Relaxed structures from a DFT study of CH3C adsorbed on Ru(10-11)

They can include metastable forms and reference structures, such as a clean host or a free molecule. Learned potentials proposed many of the starting structures, and made any amorphous part.

A slab (C2H3Ru56), relaxed in rev-vdW-DF2 with the first 28 atoms held:
61
Lattice="9.7555 0 0 -4.8777 9.4871 0 0 0 22.5" pbc="T T F"
Ru 3.493 0 6
Ru 8.371 1.355 6
Ru 3.493 2.711 6
Ru -1.385 4.066 6
Ru 3.493 5.421 6
Ru -1.385 6.777 6
Ru 3.493 8.132 6
Ru 0.866 0 6.343
Ru 5.743 1.355 6.343
Ru 0.866 2.711 6.343
Ru 5.744 4.066 6.343
Ru 0.866 5.421 6.343
Ru 5.744 6.777 6.343
Ru 0.866 8.132 6.343
Ru 7.241 0 8.058
Ru 2.363 1.355 8.058
Ru 7.241 2.711 8.058
Ru 2.363 4.066 8.058
Ru -2.515 5.421 8.058
Ru 2.363 6.777 8.058
Ru -2.515 8.132 8.058
Ru 4.614 0 8.401
Ru -0.264 1.355 8.401
Ru 4.614 2.711 8.401
Ru -0.264 4.066 8.401
Ru 4.614 5.421 8.401
Ru -0.264 6.777 8.401
Ru 4.614 8.132 8.401
Ru 1.23 2.714 10.133
Ru 6.105 4.077 10.146
Ru 6.103 6.779 10.143
Ru 1.227 8.143 10.134
Ru 1.215 0.005 10.155
Ru 6.095 1.366 10.154
Ru 1.233 5.428 10.161
Ru 8.348 0.016 10.487
Ru 3.473 1.351 10.489
Ru 8.355 2.72 10.496
Ru 3.474 4.066 10.479
Ru -1.399 5.426 10.456
Ru 3.475 6.789 10.479
Ru -1.402 8.13 10.498
Ru 5.003 0.012 12.145
Ru 0.127 1.359 12.145
Ru 4.997 2.723 12.145
Ru 5.005 5.426 12.134
Ru 4.994 8.133 12.148
Ru 0.129 4.104 12.198
Ru 0.128 6.751 12.2
Ru 2.33 0.005 12.425
Ru 7.209 1.358 12.428
Ru 2.32 2.727 12.423
Ru 2.388 5.429 12.435
Ru 2.318 8.131 12.423
Ru 7.234 4.052 12.464
Ru -2.526 6.801 12.459
C -1.16 5.427 13.335
C -1.127 5.415 14.854
H -0.092 5.351 15.227
H -1.685 4.552 15.26
H -1.581 6.331 15.273

A slab (C2H3Ru56), relaxed in rev-vdW-DF2 with the first 28 atoms held:
61
Lattice="9.7555 0 0 -4.8777 9.4871 0 0 0 22.5" pbc="T T F"
Ru 3.493 0 6
Ru 8.371 1.355 6
Ru 3.493 2.711 6
Ru -1.385 4.066 6
Ru 3.493 5.421 6
Ru -1.385 6.777 6
Ru 3.493 8.132 6
Ru 0.866 0 6.343
Ru 5.743 1.355 6.343
Ru 0.866 2.711 6.343
Ru 5.744 4.066 6.343
Ru 0.866 5.421 6.343
Ru 5.744 6.777 6.343
Ru 0.866 8.132 6.343
Ru 7.241 0 8.058
Ru 2.363 1.355 8.058
Ru 7.241 2.711 8.058
Ru 2.363 4.066 8.058
Ru -2.515 5.421 8.058
Ru 2.363 6.777 8.058
Ru -2.515 8.132 8.058
Ru 4.614 0 8.401
Ru -0.264 1.355 8.401
Ru 4.614 2.711 8.401
Ru -0.264 4.066 8.401
Ru 4.614 5.421 8.401
Ru -0.264 6.777 8.401
Ru 4.614 8.132 8.401
Ru 1.232 0.02 10.166
Ru 6.103 1.358 10.152
Ru 1.234 2.716 10.15
Ru 6.112 4.075 10.153
Ru 1.225 5.436 10.151
Ru 6.112 6.771 10.164
Ru 1.22 8.138 10.151
Ru 3.498 1.383 10.447
Ru -1.38 5.402 10.447
Ru 8.358 0.008 10.48
Ru 8.352 2.715 10.49
Ru 3.473 4.074 10.488
Ru 3.484 6.777 10.48
Ru -1.412 8.137 10.486
Ru 4.994 0.011 12.141
Ru 0.117 1.397 12.148
Ru 5.014 2.71 12.137
Ru 0.139 4.082 12.142
Ru 4.998 5.392 12.146
Ru 0.112 6.777 12.139
Ru 4.999 8.139 12.184
Ru 7.229 1.345 12.428
Ru 2.346 2.702 12.426
Ru 7.226 4.083 12.432
Ru 2.354 5.444 12.428
Ru 2.333 8.137 12.414
Ru 2.334 0.017 12.509
Ru -2.546 6.771 12.507
C -3.424 8.14 13.719
C -3.588 8.142 15.204
H 5.612 7.249 15.537
H -4.144 9.034 15.535
H -2.607 8.143 15.709

A slab (C2H3Ru56), relaxed in rev-vdW-DF2 with the first 28 atoms held:
61
Lattice="9.7555 0 0 -4.8777 9.4871 0 0 0 22.5" pbc="T T F"
Ru 3.493 0 6
Ru 8.371 1.355 6
Ru 3.493 2.711 6
Ru -1.385 4.066 6
Ru 3.493 5.421 6
Ru -1.385 6.777 6
Ru 3.493 8.132 6
Ru 0.866 0 6.343
Ru 5.743 1.355 6.343
Ru 0.866 2.711 6.343
Ru 5.744 4.066 6.343
Ru 0.866 5.421 6.343
Ru 5.744 6.777 6.343
Ru 0.866 8.132 6.343
Ru 7.241 0 8.058
Ru 2.363 1.355 8.058
Ru 7.241 2.711 8.058
Ru 2.363 4.066 8.058
Ru -2.515 5.421 8.058
Ru 2.363 6.777 8.058
Ru -2.515 8.132 8.058
Ru 4.614 0 8.401
Ru -0.264 1.355 8.401
Ru 4.614 2.711 8.401
Ru -0.264 4.066 8.401
Ru 4.614 5.421 8.401
Ru -0.264 6.777 8.401
Ru 4.614 8.132 8.401
Ru 1.227 2.716 10.145
Ru 6.109 4.073 10.15
Ru 6.109 6.783 10.15
Ru 1.227 8.143 10.145
Ru 1.217 0.005 10.152
Ru 6.096 1.364 10.152
Ru 1.242 5.428 10.161
Ru 8.359 0.007 10.5
Ru 3.481 1.357 10.498
Ru 8.346 2.708 10.48
Ru 3.477 4.059 10.469
Ru -1.383 5.425 10.489
Ru 3.475 6.792 10.473
Ru -1.411 8.143 10.476
Ru 5.01 5.422 12.135
Ru 5.01 0.003 12.151
Ru 0.134 1.366 12.154
Ru 4.999 2.717 12.152
Ru 0.126 4.092 12.195
Ru 0.125 6.77 12.191
Ru 4.999 8.133 12.154
Ru 7.218 1.373 12.427
Ru 2.357 2.672 12.424
Ru 7.203 4.07 12.43
Ru -2.554 6.78 12.425
Ru 2.357 8.186 12.427
Ru -2.537 9.479 12.427
Ru 2.406 5.428 12.48
C 0.744 5.434 13.615
C 0.577 5.428 15.097
H -0.493 5.447 15.365
H 1.024 4.524 15.541
H 1.057 6.311 15.55
